Relaxed surfaces of Ge9Sb2 (Pmma)

Miller indices refer to the conventional cell with roughly a = 4.0 Å, b = 8.1 Å, c = 17.5 Å. A slab's termination, or an adsorbate's site, needn't be the most stable one. Unless it was free, the lattice is the bulk crystal's, which may come from another functional.

A (001) slab (36 Ge and 8 Sb atoms), relaxed in r2SCAN:
44
Lattice="8.0891 0 0 0 8.1817 0 0 0 29.8444" pbc="T T F"
Ge 4.441 8.177 6.855
Ge 2.163 8.177 7.748
Sb 1.041 2.309 8.276
Sb 4.992 2.296 8.272
Sb 1.041 5.864 8.276
Sb 4.992 5.877 8.272
Ge 7.053 2 9.932
Ge 7.053 6.173 9.932
Ge 3.045 2.106 10.046
Ge 3.045 6.067 10.046
Ge 7.063 4.087 11.314
Ge 3.004 8.177 11.352
Ge 7.064 8.177 11.372
Ge 2.996 4.087 11.495
Ge 0.942 4.087 12.824
Ge 5.071 4.087 12.802
Ge 0.993 8.177 12.791
Ge 5.029 8.177 12.761
Ge 0.973 2.035 14.209
Ge 5.047 2.024 14.179
Ge 0.973 6.138 14.209
Ge 5.047 6.149 14.179
Ge 3.025 2.039 15.594
Ge 7.04 2.02 15.621
Ge 3.025 6.134 15.594
Ge 7.04 6.153 15.621
Ge 3.048 4.087 16.99
Ge 7.009 4.087 16.985
Ge 3.01 8.177 17.006
Ge 7.058 8.177 17.043
Ge 0.978 4.087 18.307
Ge 0.998 8.177 18.447
Ge 5.025 8.177 18.431
Ge 5.034 4.087 18.486
Ge 1.035 2.105 19.755
Ge 1.035 6.068 19.755
Ge 5.019 2.001 19.869
Ge 5.019 6.173 19.869
Sb 2.969 2.299 21.541
Sb 7.107 2.307 21.512
Sb 2.969 5.874 21.541
Sb 7.107 5.866 21.512
Ge 0.137 8.177 22.048
Ge 2.411 8.177 22.95
